Cubic Ca3AlO from first principles

Ca3AlO was derived from Ca3InO (Pm-3m; itself a constructed crystal) by replacing In by Al.

We optimised the atoms and lattice with plane-wave r2SCAN in VASP, keeping the symmetry. For comparison we relaxed it with PBEsol (VASP).

Computing times, on virtual CPUs of a shared Intel Xeon server
Method | k-points | One run
r2SCAN (VASP) | 8×8×8 | 96 s on 1 CPU
PBEsol (VASP) | 8×8×8 | 36 s on 1 CPU
v2-sregTM (VASP) | 8×8×8 | 89 s on 1 CPU
r2SCAN+rVV10 (VASP) | 8×8×8 | 2.5 min on 1 CPU
HSE06 (VASP) | 8×8×8 | 4.7 min on 12 CPUs
One run is the wall time to compute the 5-atom cell from scratch, at fixed geometry with those k-points, plus any analysis of its bands, orbitals and charges, which differs between methods. HSE06 (VASP) takes its exact exchange from every second k-point along each axis.

r2SCAN: This metal's shear constants change too much with the k-mesh or smearing to give. The thermal expansion is from quasi-harmonic theory to first order, for the perfect crystal. Against 74 measured crystals, r2SCAN's mean coefficient was typically 10% off, and one time in ten 30% or more. PBEsol's was no worse, at 9% and 21%. The phonons were computed in supercells, with k-meshes of their own and a smearing of 0.3 eV. The learned potential's expansion is only a rough guide: typically 10% off PBEsol's, and at times a third or more. A metal's electrons add a small part, which the learned potential leaves out. The heat capacity is that of harmonic phonons and any free electrons at the static lattice, with the work of expansion. Against 65 measured crystals, the heat capacity in r2SCAN or PBEsol was typically 1.5% off, and one time in ten 5% or more.

data_Ca3AlO
_symmetry_space_group_name_H-M 'Pm-3m'
_symmetry_Int_Tables_number 221
_cell_length_a 4.833
_cell_length_b 4.833
_cell_length_c 4.833
_cell_angle_alpha 90
_cell_angle_beta 90
_cell_angle_gamma 90
loop_
_atom_site_label
_atom_site_fract_x
_atom_site_fract_y
_atom_site_fract_z
O1 0.5 0.5 0.5
Ca1 0 0.5 0.5
Al1 0 0 0

Property | Method and value
Formation energy (eV/atom) | r2SCAN gives −1.405, PBEsol gives −1.325
Volume per atom (Å³) | r2SCAN gives 22.57, PBEsol gives 21.97
Mean linear thermal expansion coefficient at 300 K (10⁻⁶/K) | r2SCAN gives 14.6, PBEsol gives 15.1
Heat capacity at constant pressure at 300 K (J/(K·mol of atoms)) | r2SCAN gives 23.8, PBEsol gives 23.9

It has no band gap in r2SCAN, and the states at the Fermi level are mainly Ca d and Al p. It has none in HSE06 either.

At 0 K, r2SCAN finds no imaginary vibration at the zone centre.